Relaxed structures from a DFT study of Sb on N's site in Si3N4 (P63/m)

They can include metastable forms and reference structures, such as a clean host or a free molecule. Learned potentials proposed many of the starting structures, and made any amorphous part.

A periodic cell (N95SbSi72, charge +2), relaxed in HSE06:
168
Lattice="0 -13.1593 0 11.3963 -6.5797 0 -3.7988 6.5797 11.6104" pbc="T T T"
N -0.001 -8.772 0.624
N 8.612 -15.319 0.708
Si 5.383 -14.699 0.709
Si 10.025 -14.33 0.679
N 5.126 -12.99 0.693
N 1.362 -11.199 0.708
N 8.999 -11.187 0.737
Si -0.201 -10.471 0.679
N 4.805 -8.779 0.737
Si 1.57 -8.096 0.679
N 1.419 -6.378 0.708
N 8.986 -6.351 0.737
N 5.179 -4.524 0.693
Si 3.571 -3.893 0.709
N 1.088 -2.223 0.693
N 3.798 -2.193 0.731
Si 2.439 -1.146 0.709
Si 7.397 -10.532 0.765
Si 9.22 -8.065 0.765
Si 6.172 -7.719 0.765
N 7.596 -8.772 1.001
N 10.385 -17.485 2.133
N 10.053 -13.411 2.133
Si 5.079 -12.083 2.149
Si 9.876 -11.71 2.139
N 6.581 -11.218 2.142
Si 3.913 -9.278 2.139
N 2.351 -8.58 2.133
N 10.222 -8.429 2.142
N 5.986 -6.67 2.142
Si 9.001 -5.329 2.139
Si 5.988 -4.937 2.149
Si 0.326 -2.717 2.149
Si 7.816 -15.787 2.168
N 6.226 -15.111 2.172
N 2.375 -13.37 2.172
Si 2.166 -11.655 2.168
N 3.762 -10.983 2.175
Si 1.412 -5.455 2.168
N 0.032 -4.408 2.175
N 2.792 -4.416 2.172
N 7.599 -4.346 2.175
N 8.608 -15.288 3.625
Si 5.384 -14.705 3.628
Si 10.035 -14.315 3.618
N 5.13 -12.992 3.624
N 9.031 -11.45 3.618
N 1.337 -11.218 3.625
Si 7.38 -11.109 3.63
Si -0.219 -10.469 3.618
N -0.001 -8.772 3.615
N 4.56 -8.676 3.618
Si 1.577 -8.113 3.618
Si 9.729 -7.792 3.63
Si 5.681 -7.416 3.63
N 1.448 -6.39 3.625
N 9.198 -6.191 3.618
N 5.175 -4.526 3.624
Si 3.565 -3.89 3.628
N 1.088 -2.219 3.624
N 3.798 -2.193 3.634
Si 2.444 -1.143 3.628
Sb 7.597 -8.773 3.852
Si 5.067 -12.104 5.108
Si 2.164 -11.657 5.082
N 6.587 -11.283 5.125
N 3.763 -10.988 5.074
Si 3.911 -9.283 5.097
N 2.355 -8.579 5.102
N -1.346 -6.828 5.102
N 5.928 -6.642 5.125
Si 1.415 -5.455 5.082
Si 8.997 -5.325 5.097
Si -1.515 -5.129 5.097
Si 5.976 -4.916 5.108
N 0.036 -4.404 5.074
N 2.793 -4.413 5.089
N 7.594 -4.344 5.074
Si 0.35 -2.718 5.108
Si 7.815 -2.625 5.082
N 6.222 -1.953 5.089
N -1.121 -1.812 5.125
N 2.378 -0.213 5.089
N -1.012 2.25 5.102
N 7.597 -8.772 6.153
N 8.607 -15.315 6.541
N 1.361 -11.205 6.541
N 9.008 -11.176 6.506
Si 7.394 -10.586 6.486
N 4.809 -8.793 6.506
Si 9.268 -8.041 6.486
Si 6.128 -7.69 6.486
N 1.425 -6.376 6.541
N 8.972 -6.348 6.506
N 3.798 -2.193 6.548
N 5.109 -13.002 6.57
Si -0.202 -10.471 6.556
N -0.001 -8.772 6.585
Si 1.571 -8.097 6.556
Si -1.372 -7.748 6.557
N 5.177 -4.503 6.57
Si 3.565 -3.888 6.557
N 1.107 -2.232 6.57
Si 5.382 -1.547 6.558
Si 2.446 -1.143 6.557
N 6.581 -10.989 7.942
N 6.184 -6.784 7.942
N -1.372 -1.963 7.942
Si 5.158 -12.019 7.985
N 3.794 -10.969 7.982
Si 4.002 -9.262 7.985
N 2.43 -8.549 7.988
N -1.41 -6.779 7.988
Si 1.384 -5.427 7.99
Si -1.578 -5.061 7.985
Si 6.004 -5.037 7.985
N 0.003 -4.387 7.982
N 2.78 -4.405 8.007
N 7.595 -4.381 7.982
Si 0.231 -2.681 7.985
Si 7.806 -2.665 7.99
N 6.223 -1.968 8.007
N 2.391 -0.205 8.007
Si -2.426 1.165 7.985
Si 2.203 1.515 7.99
N -1.023 2.17 7.988
N 7.597 -8.772 9.308
Si 7.386 -10.49 9.401
N -0.001 -8.772 9.444
N 4.824 -8.758 9.419
Si 1.589 -8.097 9.436
Si -1.381 -7.732 9.436
Si 6.214 -7.732 9.401
N 1.412 -6.373 9.434
N -2.426 -4.6 9.419
N 5.168 -4.615 9.439
N 1.015 -2.168 9.439
Si -2.207 -1.516 9.4
N -2.401 0.201 9.419
N 5.21 0.205 9.439
N 1.37 1.963 9.434
Si -0.212 2.672 9.436
N -2.786 4.411 9.434
Si 3.586 -3.91 9.457
N 3.798 -2.193 9.506
Si 5.39 -1.517 9.457
Si 2.416 -1.151 9.457
Si 5.176 -11.997 10.874
N 3.8 -10.963 10.878
N 6.577 -10.98 10.851
Si 4.01 -9.249 10.872
N 2.434 -8.544 10.877
N -1.416 -6.778 10.877
N 6.195 -6.786 10.851
Si 1.368 -5.43 10.882
Si -1.594 -5.061 10.872
Si 6.014 -5.064 10.874
N -0.004 -4.385 10.878
N 2.783 -4.399 10.919
N 7.597 -4.389 10.878
Si 0.203 -2.676 10.874
Si 7.816 -2.678 10.883
N -1.379 -1.972 10.851
N 6.216 -1.968 10.919
N 2.394 -0.21 10.919
Si -2.419 1.152 10.872
Si 2.209 1.53 10.882
N -1.02 2.164 10.877

A periodic cell (N95SbSi72), relaxed in HSE06:
168
Lattice="0 -13.1593 0 11.3963 -6.5797 0 -3.7988 6.5797 11.6104" pbc="T T T"
N 5.142 -4.631 0.64
N 8.604 -15.334 0.731
Si 5.376 -14.68 0.725
Si 10.013 -14.325 0.739
N 5.195 -12.956 0.734
N 1.375 -11.156 0.708
N 8.943 -11.243 0.74
Si -0.218 -10.482 0.721
Si 7.384 -10.519 0.722
N 0.002 -8.773 0.742
N 7.646 -8.829 0.667
N 4.842 -8.741 0.722
Si 1.595 -8.098 0.735
Si 9.211 -8.108 0.715
Si 6.29 -7.784 0.677
N 1.396 -6.375 0.724
N 9.035 -6.384 0.714
Si 3.55 -3.886 0.705
N 3.783 -2.175 0.723
N 0.988 -2.132 0.707
Si 2.398 -1.134 0.717
Si 6.07 -5.152 2.025
N 6.446 -6.869 2.101
Si 1.272 -5.407 2.147
N 2.493 -4.185 2.056
N 10.382 -17.564 2.175
Si 7.795 -15.837 2.179
N 6.194 -15.155 2.186
N 9.981 -13.384 2.189
N 2.335 -13.31 2.152
Si 5.168 -11.996 2.176
Si 9.744 -11.673 2.196
Si 2.204 -11.585 2.16
N 6.564 -10.98 2.175
N 3.802 -10.94 2.175
Si 4.045 -9.226 2.184
N 2.451 -8.519 2.189
N 10.045 -8.535 2.175
Si 8.99 -5.443 2.171
N -0.096 -4.385 2.189
N 7.61 -4.39 2.154
Si 0.213 -2.69 2.154
N 8.604 -15.344 3.63
Si 5.367 -14.663 3.627
Si 10.012 -14.327 3.636
N 5.208 -12.938 3.63
N 8.908 -11.259 3.639
N 1.38 -11.151 3.618
Si -0.213 -10.476 3.623
Si 7.366 -10.504 3.635
N 0.008 -8.764 3.633
N 4.893 -8.759 3.631
N 7.658 -8.818 3.63
Si 1.596 -8.069 3.632
Si 9.22 -8.103 3.628
Si 6.328 -7.746 3.63
N 9.036 -6.379 3.627
N 1.356 -6.335 3.631
Sb 4.373 -5.592 3.631
Si 3.111 -3.623 3.628
N 1.059 -2.216 3.627
N 3.733 -2.054 3.623
Si 2.357 -1.033 3.621
Si 5.169 -11.996 5.084
Si 2.205 -11.586 5.076
N 6.565 -10.98 5.096
N 3.802 -10.941 5.076
Si 4.045 -9.227 5.078
N 2.451 -8.518 5.075
N -1.417 -6.803 5.084
Si 1.27 -5.407 5.114
Si 8.99 -5.442 5.083
Si -1.653 -5.092 5.083
N -0.097 -4.384 5.076
N 7.61 -4.39 5.107
Si 0.212 -2.69 5.1
Si 7.795 -2.677 5.081
N -1.352 -1.955 5.082
N 6.194 -1.997 5.068
N 2.336 -0.152 5.089
N -1.016 2.176 5.072
N 6.446 -6.869 5.16
Si 6.07 -5.152 5.236
N 2.493 -4.186 5.2
N 8.604 -15.333 6.529
N 5.198 -12.957 6.525
N 1.374 -11.153 6.523
N 8.944 -11.242 6.543
Si -0.219 -10.479 6.524
N 0.001 -8.769 6.527
N 4.84 -8.742 6.542
Si 1.594 -8.097 6.53
Si 9.211 -8.107 6.542
Si -1.384 -7.74 6.537
N 1.392 -6.375 6.539
N 9.036 -6.383 6.541
N 3.784 -2.178 6.522
N 0.988 -2.134 6.545
Si 5.377 -1.523 6.528
Si 2.4 -1.137 6.523
Si 7.384 -10.518 6.551
N 7.646 -8.829 6.595
Si 6.289 -7.785 6.584
N 5.143 -4.634 6.622
Si 3.55 -3.889 6.552
Si 5.168 -12.014 7.983
N 3.799 -10.962 7.973
N 6.567 -10.998 7.996
Si 4.017 -9.247 7.984
N 2.434 -8.539 7.981
N -1.403 -6.791 7.984
N 6.219 -6.802 8.017
Si 1.373 -5.425 7.993
Si -1.591 -5.07 7.983
Si 5.997 -5.08 8.047
N -0.005 -4.385 7.977
N 2.77 -4.407 8.011
N 7.589 -4.398 7.997
Si 0.21 -2.669 7.992
Si 7.803 -2.681 7.98
N -1.369 -1.975 8.001
N 6.22 -1.973 7.973
N 2.394 -0.195 7.969
Si -2.421 1.147 7.985
Si 2.209 1.528 7.957
N -1.03 2.181 7.969
Si 7.383 -10.494 9.437
N 0.001 -8.775 9.43
N 4.817 -8.757 9.444
Si 1.589 -8.1 9.433
Si -1.378 -7.735 9.432
N 1.395 -6.38 9.439
N -2.429 -4.613 9.428
N 1.023 -2.173 9.435
N 3.799 -2.206 9.412
Si -2.208 -1.524 9.445
Si 5.386 -1.528 9.425
Si 2.428 -1.159 9.409
N -2.39 0.2 9.436
N 5.2 0.195 9.429
N 1.364 1.965 9.392
Si -0.217 2.672 9.414
N -2.779 4.403 9.424
N 7.601 -8.784 9.461
Si 6.225 -7.746 9.462
N 5.163 -4.628 9.484
Si 3.583 -3.918 9.451
Si 2.198 1.503 10.826
Si 5.175 -12.015 10.879
N 3.79 -10.977 10.874
N 6.571 -10.986 10.885
Si 4.002 -9.261 10.888
N 2.421 -8.549 10.888
N -1.411 -6.773 10.876
N 6.2 -6.796 10.906
Si 1.366 -5.432 10.888
Si 6.009 -5.076 10.917
Si -1.592 -5.049 10.876
N -0.002 -4.38 10.884
N 2.764 -4.418 10.891
N 7.595 -4.388 10.902
Si 0.22 -2.665 10.89
Si 7.808 -2.671 10.873
N -1.364 -1.961 10.897
N 6.228 -1.977 10.866
N 2.42 -0.219 10.856
Si -2.421 1.155 10.88
N -1.03 2.18 10.855

A periodic cell (N95SbSi72, charge -2), relaxed in HSE06:
168
Lattice="0 -13.1593 0 11.3963 -6.5797 0 -3.7988 6.5797 11.6104" pbc="T T T"
Si 1.578 -8.1 0.61
N 1.522 -6.376 0.589
N 8.603 -15.365 0.725
Si 5.391 -14.674 0.737
Si 9.984 -14.321 0.716
N 5.232 -12.952 0.747
N 1.34 -11.231 0.711
N 8.987 -11.173 0.725
Si -0.221 -10.485 0.716
Si 7.399 -10.481 0.742
N -0.03 -8.766 0.666
N 4.807 -8.763 0.724
N 7.598 -8.765 0.743
Si 9.203 -8.115 0.731
Si 6.202 -7.739 0.739
N 9.009 -6.388 0.718
N 5.141 -4.611 0.725
Si 3.555 -3.868 0.711
N 1.016 -2.182 0.718
N 3.805 -2.158 0.697
Si 2.409 -1.149 0.724
N 2.334 -8.788 1.968
N 2.7 -4.267 2.125
N 10.367 -17.572 2.165
Si 7.791 -15.855 2.175
N 6.215 -15.154 2.177
N 2.375 -13.362 2.169
N 9.87 -13.385 2.161
Si 5.198 -12.021 2.198
Si 9.824 -11.659 2.176
Si 2.194 -11.637 2.172
N 3.807 -11.014 2.185
N 6.593 -10.99 2.186
Si 3.958 -9.298 2.159
N 10.047 -8.597 2.168
N 6.155 -6.788 2.195
Si 1.449 -5.636 2.227
Si 8.972 -5.436 2.165
Si 5.971 -5.052 2.184
N 0.036 -4.487 2.191
N 7.58 -4.41 2.171
Si 0.254 -2.767 2.174
Si 1.337 -7.885 3.158
N 8.567 -15.346 3.633
Si 5.393 -14.702 3.634
Si 9.959 -14.326 3.615
N 5.284 -12.982 3.63
N 1.355 -11.223 3.623
N 8.987 -11.188 3.628
Si -0.21 -10.495 3.622
Si 7.405 -10.495 3.631
N -0.08 -8.791 3.595
N 4.79 -8.81 3.638
N 7.602 -8.78 3.624
Si 9.206 -8.118 3.608
Si 6.205 -7.761 3.636
N 9.013 -6.39 3.607
N 5.155 -4.53 3.63
Si 3.508 -3.845 3.613
N 1.018 -2.176 3.62
N 3.793 -2.145 3.619
Si 2.403 -1.127 3.632
Sb 3.161 -6.7 4.088
Si 5.238 -12.052 5.079
Si 2.22 -11.586 5.09
N 3.863 -11.069 5.069
N 6.611 -10.997 5.081
N -1.42 -6.79 5.066
N 6.239 -6.786 5.076
Si 8.968 -5.433 5.056
Si -1.582 -5.065 5.08
Si 5.978 -5.056 5.075
N -0.003 -4.388 5.112
N 7.582 -4.4 5.074
Si 0.236 -2.677 5.078
Si 7.794 -2.688 5.088
N -1.355 -1.971 5.059
N 6.214 -1.986 5.099
N 2.381 -0.187 5.081
N -1.033 2.171 5.068
Si 4.003 -9.36 5.162
Si 1.432 -5.376 5.16
N 2.709 -4.135 5.161
N 2.414 -8.984 5.374
N 8.61 -15.328 6.526
N 5.271 -12.956 6.546
N 8.977 -11.191 6.533
Si -0.211 -10.491 6.517
Si 7.397 -10.481 6.534
N 7.626 -8.77 6.519
Si 9.209 -8.094 6.499
Si -1.368 -7.737 6.527
Si 6.241 -7.739 6.531
N 9.012 -6.373 6.506
N 5.153 -4.598 6.535
N 1.017 -2.144 6.538
Si 2.419 -1.122 6.533
N 1.324 -11.279 6.554
N -0.014 -8.781 6.554
N 4.895 -8.805 6.562
Si 1.61 -8.15 6.555
N 1.376 -6.385 6.622
Si 3.588 -3.83 6.576
N 3.821 -2.13 6.602
Si 5.411 -1.508 6.554
N -1.363 -1.964 7.944
Si -2.418 1.163 7.947
Si 5.179 -11.995 7.98
N 3.79 -10.966 7.976
N 6.586 -10.984 7.982
Si 3.997 -9.243 7.979
N -1.422 -6.778 7.978
N 6.185 -6.779 7.979
Si 1.381 -5.426 8.029
Si -1.586 -5.055 7.983
Si 6 -5.056 7.978
N 0.002 -4.375 8.009
N 2.777 -4.38 8.016
N 7.592 -4.384 7.962
Si 0.22 -2.664 7.98
Si 7.819 -2.673 7.982
N 6.238 -1.975 8
N 2.405 -0.202 8.004
Si 2.198 1.514 7.987
N -1.032 2.194 7.969
N 2.436 -8.519 8.061
Si 7.383 -10.479 9.43
N 4.821 -8.768 9.442
N 7.593 -8.763 9.404
N 0.009 -8.748 9.427
Si -1.375 -7.725 9.428
Si 6.207 -7.733 9.429
N -2.432 -4.609 9.43
N 5.173 -4.607 9.437
N 1.029 -2.173 9.433
Si -2.211 -1.507 9.373
Si 5.395 -1.518 9.44
Si 2.427 -1.153 9.445
N -2.389 0.215 9.379
N 5.207 0.205 9.428
N 1.363 1.968 9.436
Si -0.208 2.701 9.409
N -2.774 4.41 9.429
Si 1.598 -8.074 9.47
N 1.409 -6.354 9.491
Si 3.589 -3.902 9.458
N 3.808 -2.19 9.466
N -1.381 -1.996 10.784
Si -2.386 1.173 10.83
N -1.022 2.232 10.843
Si 5.171 -12.012 10.88
N 3.785 -10.98 10.883
N 6.567 -10.986 10.873
Si 4.003 -9.266 10.883
N 2.43 -8.55 10.909
N -1.417 -6.782 10.879
N 6.164 -6.783 10.88
Si 1.379 -5.411 10.924
Si -1.601 -5.061 10.884
Si 6.017 -5.057 10.885
N -0.008 -4.385 10.906
N 2.784 -4.395 10.91
N 7.605 -4.388 10.859
Si 0.201 -2.671 10.874
Si 7.818 -2.677 10.88
N 6.233 -1.97 10.884
N 2.381 -0.207 10.898
Si 2.186 1.517 10.892

A periodic cell (N95SbSi72, charge +2), relaxed in DD-r2SCAN (24.8% exact exchange):
168
Lattice="0 -13.1054 0 11.3496 -6.5527 0 -3.7832 6.5527 11.5686" pbc="T T T"
N -0.001 -8.737 0.626
N 8.575 -15.258 0.708
Si 5.361 -14.635 0.709
Si 9.983 -14.273 0.68
N 5.107 -12.934 0.693
N 1.359 -11.155 0.708
N 8.964 -11.143 0.736
Si -0.198 -10.429 0.679
N 4.783 -8.745 0.736
Si 1.563 -8.062 0.679
N 1.414 -6.351 0.708
N 8.95 -6.323 0.736
N 5.161 -4.509 0.693
Si 3.561 -3.878 0.709
N 1.08 -2.215 0.693
N 3.783 -2.184 0.73
Si 2.427 -1.145 0.709
Si 7.37 -10.489 0.763
Si 9.181 -8.031 0.763
Si 6.147 -7.691 0.763
N 7.566 -8.737 0.989
N 10.345 -17.413 2.128
N 10.012 -13.358 2.128
Si 5.062 -12.031 2.143
Si 9.838 -11.664 2.133
N 6.557 -11.169 2.137
Si 3.895 -9.241 2.133
N 2.341 -8.545 2.128
N 10.176 -8.395 2.137
N 5.964 -6.648 2.137
Si 8.965 -5.306 2.133
Si 5.966 -4.922 2.143
Si 0.321 -2.706 2.143
Si 7.781 -15.722 2.162
N 6.199 -15.047 2.166
N 2.364 -13.319 2.166
Si 2.158 -11.611 2.162
N 3.747 -10.94 2.169
Si 1.41 -5.431 2.162
N 0.033 -4.391 2.169
N 2.785 -4.398 2.166
N 7.568 -4.328 2.169
N 8.571 -15.227 3.614
Si 5.36 -14.641 3.617
Si 9.993 -14.259 3.607
N 5.107 -12.937 3.612
N 8.997 -11.404 3.607
N 1.334 -11.174 3.614
Si 7.354 -11.064 3.619
Si -0.215 -10.427 3.607
N -0.001 -8.737 3.604
N 4.541 -8.643 3.607
Si 1.57 -8.078 3.607
Si 9.687 -7.757 3.619
Si 5.657 -7.39 3.619
N 1.443 -6.363 3.614
N 9.159 -6.164 3.606
N 5.159 -4.508 3.612
Si 3.556 -3.875 3.617
N 1.082 -2.214 3.612
N 3.783 -2.184 3.623
Si 2.432 -1.142 3.617
Sb 7.566 -8.737 3.855
Si 5.049 -12.053 5.091
Si 2.155 -11.614 5.065
N 6.564 -11.238 5.108
N 3.748 -10.945 5.058
Si 3.893 -9.247 5.08
N 2.344 -8.545 5.085
N -1.34 -6.803 5.086
N 5.901 -6.619 5.108
Si 1.413 -5.432 5.065
Si 8.961 -5.301 5.08
Si -1.506 -5.111 5.08
Si 5.953 -4.9 5.091
N 0.037 -4.387 5.058
N 2.786 -4.395 5.073
N 7.563 -4.327 5.058
Si 0.346 -2.706 5.091
Si 7.78 -2.613 5.065
N 6.195 -1.942 5.073
N -1.117 -1.802 5.108
N 2.367 -0.216 5.073
N -1.006 2.241 5.085
N 7.566 -8.737 6.135
N 8.571 -15.254 6.519
N 5.088 -12.946 6.549
N 1.358 -11.161 6.519
N 8.975 -11.132 6.484
Si 7.367 -10.546 6.466
Si -0.199 -10.429 6.534
N 4.787 -8.76 6.484
Si 1.564 -8.063 6.534
Si 9.232 -8.005 6.466
Si -1.367 -7.719 6.534
Si 6.098 -7.66 6.466
N 1.419 -6.349 6.519
N 8.936 -6.32 6.484
N 5.16 -4.487 6.549
Si 3.555 -3.874 6.536
N 1.1 -2.226 6.549
N 3.783 -2.184 6.526
Si 5.359 -1.537 6.536
Si 2.434 -1.142 6.536
N -0.001 -8.737 6.563
N 6.556 -10.944 7.916
N 6.159 -6.759 7.916
N -1.367 -1.955 7.916
Si 5.138 -11.968 7.958
N 3.779 -10.925 7.955
Si 3.983 -9.225 7.959
N 2.418 -8.514 7.961
N -1.403 -6.754 7.961
Si 1.382 -5.404 7.963
Si -1.57 -5.044 7.959
Si 5.981 -5.019 7.958
N 0.004 -4.37 7.955
N 2.771 -4.387 7.98
N 7.565 -4.363 7.955
Si 0.229 -2.671 7.958
Si 7.771 -2.654 7.963
N 6.195 -1.959 7.98
N 2.381 -0.207 7.98
Si -2.414 1.163 7.959
Si 2.195 1.505 7.963
N -1.016 2.162 7.961
N 7.566 -8.737 9.278
Si 7.359 -10.448 9.369
N -0.001 -8.737 9.411
N 4.803 -8.724 9.387
Si 1.582 -8.063 9.404
Si -1.376 -7.704 9.404
Si 6.187 -7.703 9.369
N 1.407 -6.345 9.402
N -2.414 -4.584 9.387
N 5.15 -4.597 9.407
Si 3.575 -3.895 9.424
N 1.01 -2.162 9.407
Si -2.199 -1.508 9.369
Si 5.368 -1.509 9.424
Si 2.405 -1.149 9.424
N -2.391 0.202 9.387
N 5.188 0.206 9.407
N 1.367 1.954 9.402
Si -0.208 2.66 9.404
N -2.776 4.391 9.402
N 3.783 -2.184 9.47
Si 5.157 -11.946 10.837
N 3.785 -10.919 10.841
N 6.553 -10.934 10.814
Si 3.991 -9.211 10.836
N 2.422 -8.508 10.84
N -1.41 -6.754 10.84
N 6.17 -6.761 10.814
Si 1.365 -5.406 10.845
Si -1.586 -5.043 10.836
Si 5.991 -5.046 10.837
N -0.004 -4.368 10.841
N 7.567 -4.372 10.841
Si 0.2 -2.666 10.837
Si 7.782 -2.667 10.845
N -1.375 -1.964 10.814
Si -2.407 1.148 10.836
Si 2.201 1.52 10.845
N -1.013 2.156 10.84
N 2.774 -4.381 10.881
N 6.189 -1.96 10.881
N 2.385 -0.212 10.881

A periodic cell (N95SbSi72), relaxed in DD-r2SCAN (24.8% exact exchange):
168
Lattice="0 -13.1054 0 11.3496 -6.5527 0 -3.7832 6.5527 11.5686" pbc="T T T"
N 5.127 -4.612 0.636
N 8.57 -15.272 0.727
Si 5.357 -14.615 0.721
Si 9.974 -14.266 0.735
N 5.177 -12.898 0.73
N 8.913 -11.196 0.736
N 1.376 -11.109 0.704
Si 7.36 -10.475 0.718
Si -0.21 -10.438 0.717
N 7.618 -8.792 0.663
N 0.006 -8.734 0.738
N 4.823 -8.705 0.718
Si 1.592 -8.059 0.732
Si 9.175 -8.071 0.71
Si 6.266 -7.754 0.673
N 9.002 -6.353 0.71
N 1.393 -6.344 0.721
Si 3.541 -3.868 0.701
N 3.771 -2.164 0.718
N 0.985 -2.123 0.704
Si 2.39 -1.129 0.713
Si 6.054 -5.136 2.012
N 2.491 -4.165 2.049
N 2.33 -13.256 2.144
N 6.426 -6.844 2.093
Si 1.272 -5.379 2.139
N 7.583 -4.372 2.145
Si 0.21 -2.674 2.146
N 10.346 -17.489 2.166
Si 7.763 -15.77 2.17
N 6.17 -15.09 2.177
N 9.943 -13.33 2.18
Si 5.153 -11.943 2.167
Si 9.71 -11.626 2.187
Si 2.2 -11.538 2.151
N 3.79 -10.893 2.166
N 6.544 -10.933 2.167
Si 4.03 -9.186 2.176
N 2.442 -8.48 2.181
N 10.003 -8.497 2.165
Si 8.961 -5.416 2.162
N -0.091 -4.363 2.179
N 8.571 -15.281 3.616
Si 5.347 -14.599 3.613
Si 9.972 -14.268 3.622
N 5.19 -12.881 3.616
N 8.879 -11.212 3.625
N 1.38 -11.104 3.604
Si 7.344 -10.462 3.621
Si -0.205 -10.43 3.609
N 7.632 -8.783 3.616
N 0.012 -8.725 3.619
N 4.876 -8.724 3.617
Si 9.185 -8.065 3.614
Si 1.591 -8.03 3.618
Si 6.308 -7.719 3.616
N 1.351 -6.303 3.617
N 9.004 -6.348 3.613
Sb 4.37 -5.561 3.617
Si 3.107 -3.607 3.614
N 1.05 -2.2 3.613
N 3.72 -2.044 3.609
Si 2.347 -1.029 3.607
N 6.17 -1.985 5.048
Si 5.154 -11.943 5.064
Si 2.201 -11.539 5.056
N 3.791 -10.894 5.057
N 6.545 -10.933 5.076
Si 4.029 -9.186 5.058
N 2.442 -8.48 5.055
N -1.408 -6.776 5.065
N 6.426 -6.844 5.14
Si 1.271 -5.379 5.094
Si 8.961 -5.416 5.064
Si -1.641 -5.072 5.064
N -0.092 -4.363 5.058
N 7.583 -4.371 5.087
Si 0.209 -2.674 5.08
Si 7.764 -2.664 5.062
N -1.347 -1.944 5.064
N 2.33 -0.151 5.069
N -1.005 2.171 5.053
Si 6.054 -5.136 5.221
N 2.49 -4.166 5.179
N 8.571 -15.27 6.504
N 5.18 -12.899 6.501
N 8.914 -11.195 6.518
N 1.375 -11.107 6.499
Si 7.361 -10.475 6.526
Si -0.211 -10.434 6.5
N 0.005 -8.731 6.502
N 4.822 -8.705 6.517
Si 1.591 -8.058 6.505
Si 9.175 -8.07 6.519
Si -1.377 -7.709 6.512
N 9.003 -6.352 6.516
N 1.389 -6.343 6.513
Si 3.541 -3.871 6.527
N 3.772 -2.167 6.498
N 0.985 -2.124 6.52
Si 5.357 -1.512 6.503
Si 2.392 -1.132 6.498
N 7.618 -8.791 6.571
Si 6.265 -7.754 6.56
N 5.128 -4.615 6.598
N 3.787 -10.915 7.943
N -0.001 -4.365 7.948
N 6.197 -1.963 7.943
N 2.388 -0.194 7.939
Si 2.205 1.521 7.928
N -1.02 2.176 7.939
Si 5.152 -11.96 7.953
N 6.546 -10.951 7.966
Si 4.002 -9.206 7.954
N 2.425 -8.5 7.951
N -1.394 -6.764 7.954
N 6.197 -6.775 7.988
Si 1.373 -5.399 7.963
Si 5.977 -5.06 8.017
Si -1.58 -5.05 7.953
N 2.764 -4.386 7.981
N 7.561 -4.378 7.968
Si 0.21 -2.656 7.962
Si 7.772 -2.668 7.95
N -1.362 -1.964 7.972
Si -2.405 1.146 7.955
Si 7.359 -10.449 9.402
N 0.005 -8.737 9.395
N 4.799 -8.721 9.409
N 7.574 -8.746 9.426
Si 1.586 -8.063 9.398
Si -1.37 -7.703 9.397
Si 6.202 -7.715 9.427
N 1.392 -6.349 9.403
N -2.413 -4.593 9.393
N 5.148 -4.608 9.448
Si 3.574 -3.9 9.416
N 1.021 -2.163 9.4
N 3.787 -2.195 9.377
Si -2.196 -1.513 9.411
Si 5.366 -1.518 9.39
Si 2.42 -1.154 9.374
N -2.376 0.203 9.401
N 5.182 0.198 9.394
N 1.365 1.958 9.357
Si -0.209 2.663 9.38
N -2.766 4.385 9.389
Si 5.16 -11.962 10.838
N 3.778 -10.93 10.833
N 6.551 -10.938 10.845
Si 3.987 -9.221 10.847
N 2.413 -8.511 10.847
N -1.401 -6.746 10.835
Si 1.366 -5.405 10.847
Si -1.58 -5.029 10.836
N 0.002 -4.36 10.844
Si 0.22 -2.652 10.849
Si 7.777 -2.657 10.833
N 6.204 -1.966 10.826
N 2.415 -0.218 10.815
Si -2.406 1.154 10.839
Si 2.194 1.496 10.786
N -1.02 2.175 10.815
N 6.178 -6.768 10.865
Si 5.989 -5.056 10.877
N 2.759 -4.397 10.85
N 7.567 -4.368 10.861
N -1.357 -1.949 10.857
